Relaxed structures from a DFT study of an S vacancy near the interface of amorphous HfO2 on monolayer MoS2

They can include metastable forms and reference structures, such as a clean host or a free molecule. Learned potentials proposed many of the starting structures, and made any amorphous part.

A periodic cell (H8Hf46Mo16O96S31, charge +2), relaxed in HSE06+D3(BJ):
197
Lattice="12.6898 0 0 0 10.9897 0 0 0 19.6023" pbc="T T T"
S 7.684 1.254 1.536
S 6.089 4.02 1.542
S 9.299 4.011 1.528
S 7.688 6.772 1.54
S 10.963 6.759 1.548
S 1.369 1.275 1.573
S 4.507 1.257 1.575
S 10.893 1.262 1.558
S 2.901 4.069 1.613
S 12.524 4.061 1.569
S 4.438 6.771 1.619
S 12.52 9.441 1.556
S 2.929 9.456 1.601
S 6.086 9.492 1.595
S 9.311 9.51 1.579
Mo 7.693 3.105 3.047
Mo 9.296 5.85 3.042
Mo 2.93 0.344 3.115
Mo 6.105 0.347 3.098
Mo 12.472 0.331 3.079
Mo 9.285 0.361 3.071
Mo 1.354 3.113 3.129
Mo 4.518 3.101 3.095
Mo 10.893 3.115 3.064
Mo 6.106 5.846 3.079
Mo 12.507 5.861 3.114
Mo 1.364 8.538 3.123
Mo 4.499 8.575 3.145
Mo 7.697 8.585 3.088
Mo 10.927 8.569 3.078
Mo 2.911 5.854 3.159
S 1.335 1.256 4.629
S 4.522 1.272 4.631
S 7.702 1.285 4.602
S 10.871 1.279 4.591
S 6.13 4.014 4.602
S 9.287 4.026 4.578
S 12.442 4.049 4.639
S 7.714 6.747 4.598
S 10.881 6.728 4.604
S 6.124 9.504 4.644
S 9.314 9.492 4.576
S 12.499 9.49 4.622
S 2.962 4.023 4.674
S 4.532 6.725 4.67
S 1.352 6.753 4.676
S 2.905 9.492 4.666
H 9.108 10.121 6.707
O 2.435 2.035 7.161
H 9.066 3.442 7.16
H 11.119 7.455 7.165
O 11.849 10.671 7.216
O 12.052 2.586 7.269
O 9.124 10.847 7.332
O 12.056 7.547 7.351
H 6.29 5.478 7.452
O 6.721 6.345 7.522
Hf 10.714 1.22 7.59
O 1.572 4.801 7.583
O 3.598 6.672 7.607
O 5.297 3.933 7.773
O 4.272 9.844 7.802
O 8.971 2.829 7.9
O 1.867 9.821 7.924
O 5.134 1.134 8.238
Hf 3.056 0.553 8.307
Hf 1.016 2.894 8.307
Hf 3.572 4.785 8.285
O 10.979 5.041 8.317
Hf 12.62 9.321 8.397
O 7.533 9.032 8.475
Hf 0.07 5.857 8.561
Hf 3.215 8.272 8.617
Hf 6.548 2.632 8.666
Hf 5.943 10.264 8.842
O 1.248 7.569 9.025
O 7.467 0.719 9.24
O 1.016 1.16 9.277
Hf 7.177 7.1 9.251
O 9.075 6.466 9.429
O 10.669 8.875 9.386
Hf 9.069 10.096 9.416
O 10.471 0.724 9.465
O 2.928 3.243 9.547
O 7.465 4.405 9.548
Hf 9.591 4.442 9.605
O 5.265 8.127 9.552
O 0.523 4.289 9.855
O 3.689 5.572 10.163
O 3.13 0.206 10.306
O 0.409 9.751 10.338
O 12.184 6.582 10.44
O 5.918 2.58 10.524
O 11.082 3.224 10.577
O 3.023 8.317 10.734
O 8.428 8.58 10.847
O 5.759 10.615 10.77
Hf 10.195 7.385 10.934
O 8.526 2.679 11.034
O 6.461 6.253 11.057
Hf 1.137 0.562 11.179
Hf 0.851 7.989 11.166
Hf 10.28 1.607 11.34
Hf 4.588 7.019 11.287
O 8.848 10.971 11.313
Hf 7.074 1.104 11.433
O 10.246 5.378 11.367
Hf 2.942 4.01 11.45
Hf 6.831 4.198 11.556
Hf 12.187 4.702 11.623
Hf 4.014 10.245 11.856
O 1.502 5.427 11.95
O 1.779 2.334 12.084
O 11.622 8.302 12.114
O 12.028 0.805 12.205
O 4.877 4.281 12.291
O 5.189 8.641 12.478
O 2.046 10.283 12.474
Hf 8.26 9.347 12.763
O 4.536 0.682 13.035
O 6.849 2.473 13.047
O 8.172 4.728 13.045
O 9.269 7.445 12.989
O 1.503 7.917 13.015
O 3.756 6.576 13.14
O 7.116 10.916 13.177
O 9.801 1.738 13.314
O 12.305 3.621 13.361
O 9.951 9.879 13.528
O 12.192 6.194 13.644
O 2.78 4.057 13.674
Hf 1.779 6.107 13.971
Hf 11.057 7.991 14.045
Hf 11.181 0.4 14.142
Hf 1.319 2.636 14.135
O 6.019 6.005 14.211
Hf 8.536 3.072 14.287
Hf 5.018 7.793 14.325
Hf 5.893 0.951 14.436
Hf 4.633 4.519 14.437
Hf 8.054 6.339 14.402
O 7.179 8.37 14.389
Hf 1.601 9.491 14.37
O 12.256 9.632 14.537
O 1.7 0.578 14.668
O 3.559 9.152 14.829
O 10.002 6.235 15.134
O 4.795 2.562 15.151
Hf 11.572 4.832 15.162
O 0.936 4.599 15.314
O 12.45 1.804 15.355
O 1.367 7.575 15.362
O 7.52 1.848 15.541
O 10.19 3.327 15.459
O 7.825 4.591 15.532
O 3.426 5.859 15.478
O 5.708 10.372 15.675
O 10.19 0.591 15.825
O 9.957 8.769 15.889
O 2.266 2.635 16.112
O 11.995 6.586 16.417
O 5.242 7.868 16.359
O 7.845 7.005 16.489
O 5.285 4.566 16.63
Hf 7.066 8.974 16.563
O 1.648 9.717 16.636
Hf 1.282 0.762 16.712
Hf 3.888 9.556 16.837
Hf 11.231 2.137 17.033
Hf 4.232 2.499 17.106
Hf 10.183 7.164 17.105
O 11.838 4.127 17.159
Hf 0.832 7.766 17.227
O 8.081 10.582 17.193
O 3.338 0.576 17.314
Hf 1.223 4.028 17.283
Hf 7.19 5.138 17.331
Hf 10.268 10.234 17.349
O 12.074 0.176 17.431
Hf 3.796 6.026 17.442
Hf 7.749 1.617 17.502
O 3.067 7.959 17.81
O 5.806 1.622 17.949
O 1.63 5.965 17.871
O 0.556 2.262 18.024
O 11.635 8.495 17.954
O 3.246 4.036 18.075
O 9.744 1.349 18.212
O 7.802 3.504 18.171
O 5.648 9.51 18.151
O 9.181 5.719 18.256
O 9.004 8.567 18.273
H 9.557 4.882 18.537
H 5.834 10.407 18.458
O 5.656 6.198 18.554
H 5.81 7.103 18.84
H 8.906 8.398 19.209

A periodic cell (H16Hf92Mo32O192S63, charge +1, net moment 1 μB), relaxed in HSE06+D3(BJ):
395
Lattice="12.6898 10.9897 0 -12.6898 10.9897 0 0 0 19.6023" pbc="T T T"
S -3.41 4.019 1.538
S -5.011 6.784 1.533
S -1.765 6.761 1.544
S 7.666 6.783 1.533
S -0.192 9.487 1.545
S -5.007 12.264 1.536
S 7.661 12.265 1.538
S -6.603 15.017 1.544
S -3.402 15.015 1.532
S -0.226 15.02 1.538
S 6.079 15.023 1.541
S -1.821 17.769 1.517
S 1.355 17.777 1.545
S -0.224 20.539 1.532
S 1.347 1.315 1.587
S -0.205 4.059 1.577
S 2.902 4.069 1.615
S 4.438 6.777 1.608
S -6.59 9.53 1.575
S -3.381 9.524 1.575
S 2.917 9.495 1.578
S 6.057 9.511 1.589
S 9.263 9.545 1.565
S -9.749 9.551 1.562
S -8.189 12.277 1.569
S -1.815 12.274 1.556
S 1.348 12.273 1.553
S 4.496 12.271 1.56
S 10.868 12.282 1.568
S 2.923 15.022 1.572
S 4.494 17.79 1.579
Mo -0.243 0.37 3.101
Mo -1.826 3.13 3.092
Mo 1.339 3.147 3.149
Mo -6.59 5.866 3.08
Mo -3.416 5.864 3.054
Mo -0.242 5.851 3.122
Mo 6.096 5.861 3.082
Mo -8.174 8.622 3.111
Mo -4.999 8.6 3.084
Mo -1.77 8.58 3.079
Mo 1.351 8.611 3.115
Mo 4.475 8.592 3.138
Mo 7.667 8.599 3.085
Mo -0.233 11.343 3.082
Mo -9.765 11.371 3.119
Mo -6.587 11.362 3.097
Mo -3.412 11.365 3.08
Mo 2.917 11.356 3.103
Mo 6.079 11.356 3.099
Mo 9.254 11.372 3.084
Mo -8.172 14.106 3.106
Mo -4.999 14.106 3.061
Mo -1.817 14.117 3.081
Mo 1.34 14.102 3.101
Mo 4.508 14.105 3.098
Mo 7.674 14.107 3.063
Mo -3.422 16.858 3.053
Mo -0.237 16.858 3.068
Mo 2.925 16.857 3.102
Mo -1.814 19.6 3.055
Mo 1.349 19.607 3.079
Mo 2.938 5.848 3.166
S 1.322 1.28 4.649
S -3.434 4.043 4.603
S -1.839 6.744 4.618
S -4.993 6.772 4.609
S 1.339 6.779 4.608
S 7.693 6.77 4.61
S -9.769 9.525 4.642
S -6.571 9.527 4.642
S -3.387 9.499 4.58
S -0.203 9.518 4.627
S 6.093 9.52 4.647
S 9.277 9.505 4.579
S -8.165 12.277 4.649
S -4.997 12.288 4.616
S -1.834 12.28 4.612
S 1.322 12.265 4.629
S 4.501 12.277 4.641
S 7.666 12.288 4.619
S 10.833 12.281 4.623
S -6.564 15.021 4.615
S -3.416 15.035 4.6
S -0.242 15.044 4.619
S 2.931 15.025 4.642
S 6.106 15.027 4.615
S -1.841 17.768 4.583
S 1.338 17.775 4.624
S 4.524 17.768 4.635
S -0.237 20.5 4.602
S 2.968 4.038 4.694
S -0.275 4.063 4.667
S 4.53 6.742 4.676
S 2.891 9.531 4.668
H -3.636 10.112 6.681
H 9.06 10.11 6.678
H -1.486 7.44 7.046
H -1.461 18.43 6.998
H -3.664 3.412 7.139
H -3.662 14.4 7.14
O -0.813 10.664 7.243
O 11.88 10.666 7.246
O -10.22 13.034 7.208
O 2.464 13.023 7.201
O -0.636 2.575 7.315
O -3.551 10.802 7.342
O 9.141 10.798 7.341
O -0.638 13.564 7.318
O -0.572 18.518 7.349
O -0.58 7.529 7.35
H 6.289 16.437 7.449
H 6.286 5.444 7.457
O -5.974 6.313 7.548
O 1.58 4.779 7.602
O 6.709 6.312 7.55
O 3.609 6.639 7.633
Hf -1.973 12.19 7.553
Hf 10.718 12.188 7.551
O 1.583 15.768 7.603
O 3.616 17.631 7.634
O -8.402 9.821 7.815
O 4.288 9.816 7.813
O -7.379 14.893 7.795
O 5.313 14.893 7.793
O -10.804 9.799 7.946
O 1.885 9.796 7.944
O -3.738 13.809 7.902
O 8.951 13.809 7.9
O 5.153 12.096 8.248
Hf 1.027 2.871 8.327
Hf 3.58 4.749 8.289
O -1.696 5.025 8.325
Hf -9.615 11.523 8.312
Hf 3.075 11.522 8.31
O -7.537 12.099 8.253
Hf 1.029 13.86 8.321
Hf 3.582 15.743 8.284
O -1.695 16.011 8.327
Hf -0.05 9.303 8.399
Hf -0.049 20.29 8.396
O -5.143 9.002 8.48
O 7.545 9 8.48
Hf 0.084 5.837 8.563
Hf -9.46 8.249 8.622
Hf 3.23 8.247 8.625
Hf 0.085 16.826 8.558
Hf -6.12 13.597 8.663
Hf 6.57 13.597 8.657
Hf -6.73 10.238 8.842
Hf 5.96 10.237 8.839
O 1.267 7.542 9.044
O 1.268 18.53 9.044
O -5.207 11.68 9.244
O 7.482 11.677 9.241
O 1.04 1.134 9.29
Hf -5.5 7.073 9.255
Hf 7.189 7.071 9.257
O 1.039 12.123 9.289
O -3.601 6.442 9.43
O -2.001 8.852 9.394
Hf -3.603 10.072 9.405
Hf 9.088 10.069 9.402
O -2.228 11.707 9.443
O 10.461 11.707 9.441
O -3.602 17.431 9.43
O -1.999 19.842 9.396
O 2.943 3.226 9.577
Hf -3.086 4.418 9.6
O -7.408 8.104 9.561
O 5.279 8.1 9.563
O 2.947 14.214 9.572
O -5.212 15.377 9.559
Hf -3.086 15.407 9.599
O 7.479 15.376 9.557
O 0.536 4.27 9.869
O 0.539 15.258 9.87
O 3.705 5.548 10.172
O 3.703 16.54 10.17
O 0.424 9.728 10.346
O -9.536 11.177 10.315
O 3.152 11.175 10.313
O 0.428 20.715 10.347
O -0.493 6.56 10.446
O -0.495 17.548 10.442
O -6.751 13.541 10.526
O 5.941 13.539 10.521
O -1.594 3.204 10.579
O -1.596 14.193 10.579
O 3.041 8.296 10.743
O 3.042 19.289 10.74
O -4.247 8.553 10.848
O 8.443 8.552 10.847
O -6.912 10.584 10.774
O 5.776 10.585 10.77
Hf -2.48 7.362 10.932
Hf -2.479 18.351 10.93
O -4.148 13.641 11.029
O 8.543 13.639 11.026
O -6.214 6.228 11.066
O 6.477 6.229 11.071
Hf 0.864 7.967 11.169
Hf -11.529 11.525 11.184
Hf 1.16 11.527 11.182
Hf 0.866 18.951 11.168
Hf 4.605 6.992 11.289
O -3.825 10.942 11.31
O 8.866 10.941 11.307
Hf -2.394 12.569 11.323
Hf 10.297 12.568 11.321
Hf 4.605 17.986 11.284
O -2.431 5.355 11.366
Hf -5.597 12.065 11.429
Hf 7.094 12.064 11.423
O -2.432 16.344 11.366
Hf 2.96 3.991 11.461
Hf 2.956 14.985 11.454
Hf -0.491 4.682 11.626
Hf -5.843 15.159 11.558
Hf 6.845 15.158 11.554
Hf -0.492 15.671 11.623
Hf -8.658 10.216 11.858
Hf 4.031 10.213 11.854
O 1.515 5.404 11.959
O 1.511 16.401 11.958
O 1.798 2.307 12.094
O -1.054 8.276 12.116
O 1.797 13.298 12.091
O -1.053 19.263 12.115
O -0.646 0.78 12.191
O -0.647 11.77 12.192
O 4.895 4.25 12.298
O 4.892 15.234 12.291
O -7.483 8.614 12.483
O 5.209 8.614 12.48
O 2.063 10.25 12.474
O -10.623 10.256 12.48
Hf -4.417 9.317 12.761
Hf 8.275 9.317 12.758
O -4.498 4.696 13.034
O -3.406 7.415 12.986
O 1.518 7.887 13.018
O -8.136 11.642 13.038
O 4.549 11.636 13.038
O -5.822 13.433 13.045
O 6.866 13.431 13.041
O -4.498 15.688 13.041
O -3.406 18.406 12.987
O 1.52 18.882 13.018
O 3.77 6.55 13.139
O 3.767 17.537 13.128
O -5.555 10.889 13.177
O 7.133 10.887 13.17
O -2.873 12.7 13.302
O 9.817 12.699 13.299
O -0.369 3.597 13.361
O -0.37 14.588 13.359
O -2.724 9.849 13.519
O 9.966 9.851 13.517
O -0.486 6.167 13.643
O 2.796 4.034 13.683
O 2.793 15.025 13.679
O -0.484 17.161 13.65
Hf 1.794 6.08 13.975
Hf -1.623 7.962 14.046
Hf 1.793 17.073 13.973
Hf -1.622 18.954 14.046
Hf 1.332 2.61 14.137
Hf -1.494 11.362 14.129
Hf 11.196 11.364 14.129
Hf 1.33 13.6 14.133
O -6.655 5.975 14.193
O 6.034 5.978 14.206
Hf -7.663 7.758 14.326
Hf 5.035 7.766 14.325
Hf -4.137 14.03 14.283
Hf 8.551 14.029 14.278
Hf 4.65 4.493 14.446
Hf -4.622 6.308 14.394
O -5.498 8.336 14.384
O 7.194 8.338 14.385
Hf 1.613 9.461 14.37
Hf -6.778 11.908 14.44
Hf 5.911 11.906 14.435
Hf 4.65 15.48 14.436
Hf -4.619 17.299 14.401
Hf 1.613 20.453 14.374
O -0.421 9.603 14.528
O -0.421 20.598 14.525
O -10.976 11.54 14.665
O 1.709 11.536 14.659
O -9.121 9.116 14.829
O 3.568 9.116 14.827
O -2.674 6.202 15.127
O -7.884 13.518 15.144
O 4.804 13.514 15.135
O -2.672 17.194 15.132
Hf -1.106 4.802 15.162
Hf -1.104 15.793 15.167
O -0.229 1.776 15.341
O 0.949 4.575 15.315
O -0.23 12.763 15.339
O 0.953 15.562 15.313
O -2.486 3.296 15.447
O 1.369 7.546 15.361
O 1.363 18.539 15.362
O -4.855 4.558 15.511
O 3.44 5.839 15.476
O -5.152 12.806 15.537
O 7.538 12.802 15.532
O -2.485 14.287 15.45
O -4.855 15.55 15.52
O 3.452 16.844 15.462
O -6.971 10.333 15.662
O 5.719 10.329 15.658
O -2.486 11.546 15.804
O 10.206 11.546 15.805
O -2.718 8.732 15.873
O 9.976 8.73 15.872
O 2.275 2.608 16.106
O 2.275 13.59 16.099
O -0.686 6.552 16.417
O -7.436 7.834 16.355
O 5.251 7.833 16.355
O -0.681 17.531 16.433
O -4.827 6.968 16.476
O 7.861 6.972 16.48
Hf -5.615 8.932 16.57
Hf 7.077 8.934 16.568
O -11.031 9.689 16.632
O 1.658 9.686 16.631
O -7.393 15.526 16.611
O 5.301 15.522 16.595
Hf -11.395 11.724 16.708
Hf 1.294 11.721 16.703
Hf -8.788 9.526 16.837
Hf 3.901 9.524 16.834
Hf -1.448 2.104 17.025
Hf -1.446 13.092 17.025
O -0.842 4.095 17.149
Hf -2.495 7.135 17.104
Hf -8.447 13.46 17.1
Hf 4.246 13.457 17.091
O -0.835 15.077 17.15
Hf -2.489 18.127 17.108
Hf 0.839 7.737 17.228
O -4.598 10.548 17.163
O 8.095 10.545 17.161
Hf 0.846 18.726 17.233
Hf 1.234 4 17.284
Hf -5.476 5.096 17.321
Hf -2.413 10.206 17.337
Hf 10.284 10.204 17.338
O -9.34 11.537 17.298
O 3.351 11.532 17.293
Hf 1.239 14.982 17.28
Hf -5.477 16.091 17.329
Hf 3.811 5.999 17.444
O -0.604 11.131 17.408
O 12.089 11.137 17.409
Hf 3.814 16.987 17.435
Hf -4.93 12.568 17.503
Hf 7.763 12.565 17.497
O 3.074 7.928 17.798
O 1.653 16.92 17.84
O 3.075 18.916 17.793
O 1.635 5.939 17.872
O -1.048 8.47 17.935
O -6.876 12.577 17.924
O 5.817 12.577 17.918
O -1.042 19.467 17.926
O 0.563 2.232 18.006
O 0.567 13.212 18.003
O 3.264 14.997 18.037
O 3.257 4.013 18.054
O -7.033 9.482 18.135
O 5.658 9.477 18.135
O 7.83 14.449 18.136
O -4.871 14.452 18.145
O -3.5 5.679 18.226
O -2.933 12.293 18.182
O 9.758 12.291 18.183
O -3.502 16.669 18.222
O -3.682 8.54 18.255
O 9.019 8.542 18.259
O -7.009 6.116 18.514
O 5.673 6.135 18.53
H -6.852 10.367 18.476
H 5.841 10.359 18.483
H -3.129 4.871 18.588
H -3.128 15.872 18.604
H -6.849 6.932 18.993
H 5.842 6.98 18.954
H -3.779 8.431 19.201
H 8.929 8.431 19.206

A periodic cell (H16Hf92Mo32O192S63), relaxed in HSE06+D3(BJ):
395
Lattice="12.6898 10.9897 0 -12.6898 10.9897 0 0 0 19.6023" pbc="T T T"
S -3.401 4.052 1.537
S -5.004 6.808 1.528
S -1.739 6.795 1.548
S 7.645 6.809 1.528
S -5.021 12.293 1.531
S 1.338 12.281 1.55
S 7.661 12.295 1.532
S -6.625 15.048 1.54
S -3.415 15.035 1.53
S -0.238 15.035 1.533
S 6.078 15.043 1.535
S -1.833 17.79 1.51
S 1.345 17.797 1.535
S -0.231 20.565 1.524
S 1.337 1.343 1.584
S -0.189 4.114 1.583
S 2.869 4.118 1.615
S 4.396 6.815 1.604
S -0.192 9.481 1.55
S 2.897 9.488 1.578
S 6.051 9.539 1.582
S -9.759 9.577 1.553
S -6.602 9.561 1.567
S -3.391 9.551 1.569
S 9.258 9.576 1.556
S -8.208 12.318 1.564
S -1.818 12.286 1.557
S 4.482 12.283 1.554
S 10.871 12.324 1.567
S 2.914 15.037 1.565
S 4.488 17.812 1.57
Mo -3.436 16.881 3.045
Mo -1.822 19.624 3.045
Mo -0.248 0.396 3.096
Mo -1.823 3.17 3.098
Mo -6.593 5.89 3.07
Mo -3.408 5.89 3.057
Mo -0.189 5.913 3.138
Mo 6.07 5.888 3.079
Mo -8.184 8.646 3.1
Mo -5.01 8.629 3.075
Mo -1.785 8.61 3.08
Mo 1.344 8.568 3.129
Mo 4.473 8.623 3.134
Mo 7.66 8.629 3.075
Mo -9.777 11.397 3.112
Mo -6.604 11.393 3.089
Mo -3.426 11.389 3.076
Mo -0.235 11.354 3.087
Mo 2.903 11.367 3.102
Mo 6.076 11.381 3.09
Mo 9.254 11.402 3.076
Mo -8.191 14.147 3.106
Mo -5.017 14.135 3.057
Mo -1.828 14.135 3.078
Mo 1.331 14.118 3.094
Mo 4.502 14.123 3.088
Mo 7.675 14.136 3.058
Mo -0.247 16.877 3.059
Mo 2.918 16.876 3.09
Mo 1.34 19.628 3.069
Mo 1.331 3.169 3.151
Mo 2.872 5.909 3.172
S 1.315 1.298 4.648
S -3.435 4.074 4.603
S -4.998 6.799 4.6
S -1.83 6.778 4.615
S 7.677 6.799 4.599
S -9.778 9.546 4.632
S -3.406 9.526 4.577
S -0.208 9.522 4.623
S 9.272 9.532 4.567
S -6.586 9.555 4.632
S 6.094 9.55 4.641
S -8.181 12.309 4.641
S -5.015 12.315 4.61
S -1.845 12.296 4.611
S 1.316 12.281 4.624
S 4.495 12.295 4.632
S 7.664 12.316 4.611
S 10.831 12.311 4.62
S 2.925 15.044 4.631
S -6.583 15.053 4.611
S -3.43 15.059 4.594
S -0.251 15.063 4.611
S 6.101 15.05 4.604
S -1.852 17.791 4.573
S 1.33 17.795 4.612
S 4.517 17.789 4.621
S -0.244 20.52 4.592
S -0.265 4.104 4.666
S 2.944 4.08 4.688
S 1.335 6.807 4.699
S 4.503 6.779 4.666
S 2.882 9.539 4.662
H -3.66 10.12 6.672
H 9.04 10.11 6.67
H -1.43 18.432 6.95
H -1.458 7.442 6.993
H -3.678 3.409 7.133
H -3.682 14.402 7.135
O -10.221 13.037 7.221
O 2.466 13.026 7.212
O -0.643 2.575 7.332
O -0.81 10.672 7.255
O 11.881 10.667 7.252
O -3.552 10.797 7.344
O 9.139 10.788 7.342
O -0.643 13.569 7.328
O -0.56 18.517 7.348
H 6.281 5.443 7.449
O -0.576 7.53 7.363
H 6.286 16.437 7.444
Hf -1.978 12.192 7.538
Hf 10.712 12.186 7.536
O 1.577 4.776 7.615
O -5.98 6.312 7.555
O 6.707 6.308 7.555
O 3.612 6.632 7.647
O 1.581 15.766 7.608
O 3.616 17.628 7.64
O -8.404 9.818 7.82
O 4.286 9.813 7.819
O -7.38 14.889 7.801
O 5.311 14.889 7.796
O -3.751 13.815 7.901
O 8.941 13.81 7.898
O -10.805 9.797 7.953
O 1.884 9.795 7.953
Hf 1.022 2.869 8.334
Hf 3.577 4.742 8.29
O -1.696 5.021 8.332
Hf -9.616 11.522 8.315
Hf 3.074 11.519 8.311
O -7.539 12.097 8.258
O 5.152 12.094 8.251
Hf 1.027 13.858 8.325
Hf 3.58 15.739 8.283
O -1.697 16.011 8.331
Hf -0.051 9.303 8.399
Hf -0.05 20.289 8.397
O -5.146 9.001 8.482
O 7.543 8.995 8.483
Hf 0.083 5.837 8.565
Hf -9.461 8.247 8.625
Hf 3.229 8.243 8.628
Hf 0.083 16.825 8.558
Hf -6.12 13.597 8.662
Hf 6.571 13.595 8.655
Hf -6.732 10.237 8.843
Hf 5.959 10.234 8.839
O 1.267 7.539 9.053
O 1.268 18.526 9.05
O -5.21 11.678 9.245
O 7.481 11.674 9.241
O 1.04 1.13 9.296
Hf -5.502 7.072 9.257
Hf 7.186 7.066 9.259
O 1.039 12.122 9.294
O -3.603 6.44 9.432
O -2.001 8.855 9.402
Hf -3.603 10.072 9.4
Hf 9.088 10.067 9.398
O -2.239 11.715 9.434
O 10.451 11.711 9.433
O -3.603 17.428 9.432
O -1.999 19.841 9.399
O 2.943 3.222 9.587
Hf -3.088 4.415 9.601
O -7.41 8.102 9.566
O 5.278 8.097 9.568
O 2.946 14.214 9.578
O -5.216 15.379 9.564
Hf -3.09 15.405 9.599
O 7.477 15.374 9.56
O 0.535 4.269 9.878
O 0.539 15.257 9.874
O 3.703 5.545 10.178
O 3.701 16.539 10.172
O 0.423 9.727 10.349
O -9.536 11.175 10.318
O 3.152 11.174 10.316
O 0.428 20.712 10.35
O -0.496 6.559 10.449
O -0.498 17.546 10.442
O -6.75 13.539 10.527
O 5.941 13.536 10.52
O -1.597 3.203 10.584
O -1.597 14.193 10.58
O 3.041 8.296 10.747
O 3.041 19.288 10.744
O 8.442 8.549 10.849
O -4.25 8.551 10.849
O -6.912 10.582 10.776
O 5.774 10.582 10.771
Hf -2.482 7.361 10.931
Hf -2.481 18.349 10.931
O -4.148 13.639 11.027
O 8.542 13.636 11.025
O -6.215 6.226 11.069
O 6.476 6.227 11.077
Hf 0.862 7.965 11.171
Hf -11.529 11.522 11.187
Hf 1.16 11.525 11.184
Hf 0.864 18.947 11.169
Hf 4.603 6.989 11.291
O -3.826 10.94 11.309
O 8.865 10.937 11.306
Hf -2.395 12.566 11.318
Hf 10.296 12.563 11.316
Hf 4.604 17.983 11.286
O -2.434 5.355 11.367
Hf -5.597 12.063 11.428
Hf 7.094 12.06 11.421
O -2.434 16.343 11.369
Hf 2.958 3.991 11.466
Hf 2.953 14.986 11.456
Hf -0.494 4.682 11.629
Hf -5.846 15.156 11.561
Hf 6.842 15.154 11.553
Hf -0.495 15.67 11.623
Hf -8.658 10.212 11.859
Hf 4.029 10.209 11.855
O 1.512 5.404 11.966
O 1.508 16.404 11.959
O 1.797 2.303 12.1
O -1.055 8.274 12.118
O 1.796 13.297 12.093
O -1.054 19.26 12.116
O -0.649 0.777 12.188
O -0.649 11.769 12.189
O 4.893 4.246 12.302
O 4.89 15.231 12.292
O -7.483 8.612 12.485
O 5.208 8.612 12.483
O 2.062 10.246 12.476
O -10.622 10.253 12.483
Hf -4.42 9.314 12.76
Hf 8.272 9.313 12.759
O -4.499 4.693 13.033
O -3.408 7.413 12.986
O 1.517 7.886 13.021
O -8.136 11.637 13.041
O 4.547 11.631 13.04
O -5.823 13.43 13.045
O 6.865 13.428 13.039
O -4.499 15.685 13.041
O -3.407 18.403 12.989
O 1.519 18.88 13.02
O 3.768 6.548 13.141
O 3.766 17.536 13.129
O -5.555 10.887 13.177
O 7.132 10.885 13.169
O -2.875 12.699 13.299
O 9.815 12.696 13.296
O -0.371 3.595 13.364
O -0.371 14.588 13.359
O -2.727 9.847 13.516
O 9.963 9.848 13.517
O -0.488 6.166 13.649
O 2.794 4.032 13.688
O 2.79 15.025 13.68
O -0.485 17.16 13.654
Hf 1.792 6.079 13.98
Hf -1.626 7.96 14.048
Hf 1.79 17.072 13.976
Hf -1.625 18.953 14.047
Hf 1.33 2.609 14.14
Hf -1.497 11.361 14.127
Hf 11.193 11.363 14.127
Hf 1.328 13.599 14.134
O -6.657 5.972 14.192
O 6.033 5.977 14.204
Hf -7.662 7.756 14.327
Hf 5.032 7.764 14.328
Hf -4.14 14.028 14.283
Hf 8.55 14.025 14.276
Hf -4.623 6.305 14.394
O -5.5 8.332 14.384
O 7.193 8.334 14.386
Hf 1.609 9.459 14.373
Hf -6.779 11.904 14.443
Hf 5.91 11.901 14.435
Hf 4.648 15.479 14.438
Hf -4.621 17.297 14.402
Hf 1.611 20.451 14.376
Hf 4.648 4.493 14.451
O -0.425 9.603 14.526
O -0.423 20.597 14.522
O -10.978 11.537 14.666
O 1.706 11.535 14.658
O -9.124 9.111 14.831
O 3.563 9.111 14.829
O -2.676 6.199 15.128
O -7.887 13.513 15.142
O 4.802 13.511 15.131
O -2.672 17.191 15.133
Hf -1.108 4.799 15.167
Hf -1.106 15.791 15.17
O -0.233 1.771 15.339
O 0.947 4.572 15.319
O -0.234 12.762 15.336
O 0.951 15.56 15.314
O -2.488 3.292 15.445
O 1.357 7.546 15.365
O -2.486 14.285 15.448
O 1.356 18.537 15.364
O -4.857 4.554 15.508
O 3.439 5.843 15.477
O -5.153 12.802 15.538
O 7.538 12.798 15.53
O -4.858 15.547 15.517
O 3.449 16.843 15.463
O -6.973 10.325 15.658
O 5.717 10.321 15.651
O -2.488 11.542 15.801
O 10.203 11.541 15.802
O -2.722 8.727 15.869
O 9.981 8.726 15.871
O 2.271 2.603 16.106
O 2.272 13.589 16.096
O -0.69 6.543 16.429
O -7.438 7.829 16.356
O 5.248 7.831 16.359
O -0.683 17.523 16.441
O -4.829 6.962 16.474
O 7.86 6.968 16.48
Hf -5.616 8.926 16.576
Hf 7.069 8.928 16.577
O -11.033 9.685 16.633
O 1.652 9.685 16.631
O -7.394 15.523 16.602
O 5.299 15.52 16.588
Hf -11.397 11.72 16.708
Hf 1.291 11.719 16.702
Hf -8.79 9.522 16.839
Hf 3.896 9.521 16.837
Hf -1.449 2.098 17.025
Hf -1.449 13.088 17.025
O -0.844 4.088 17.149
Hf -2.499 7.134 17.107
Hf -8.449 13.457 17.099
Hf 4.243 13.453 17.088
O -0.837 15.072 17.149
Hf -2.49 18.124 17.111
Hf 0.835 7.735 17.235
O -4.599 10.543 17.154
O 8.093 10.539 17.152
Hf 0.844 18.722 17.238
Hf 1.232 3.995 17.289
Hf -5.474 5.09 17.322
Hf -2.414 10.202 17.337
Hf 10.282 10.201 17.339
O -9.341 11.532 17.294
O 3.347 11.531 17.288
Hf 1.238 14.98 17.281
Hf -5.477 16.086 17.33
Hf 3.807 5.997 17.449
O -0.606 11.13 17.402
O 12.087 11.13 17.404
Hf 3.814 16.985 17.436
Hf -4.932 12.562 17.505
Hf 7.762 12.557 17.497
O 3.066 7.926 17.792
O 1.653 16.916 17.841
O 3.072 18.913 17.792
O 1.636 5.935 17.863
O -1.055 8.475 17.924
O -6.879 12.573 17.917
O 5.814 12.569 17.908
O -1.043 19.464 17.926
O 0.559 2.224 18.002
O 3.255 4.009 18.046
O 0.565 13.209 18
O 3.263 14.994 18.032
O -7.037 9.479 18.132
O 5.649 9.491 18.13
O -4.866 14.446 18.137
O 7.83 14.44 18.129
O -3.506 5.675 18.22
O -2.935 12.285 18.177
O 9.757 12.281 18.178
O -3.507 16.666 18.22
O -3.689 8.539 18.252
O 9.017 8.541 18.259
O -7.009 6.098 18.509
O 5.67 6.103 18.525
H -6.857 10.359 18.487
H 5.823 10.377 18.473
H -3.135 4.888 18.626
H -3.137 15.883 18.632
H -6.845 6.874 19.049
H 5.836 6.874 19.072
H -3.784 8.435 19.2
H 8.93 8.432 19.206
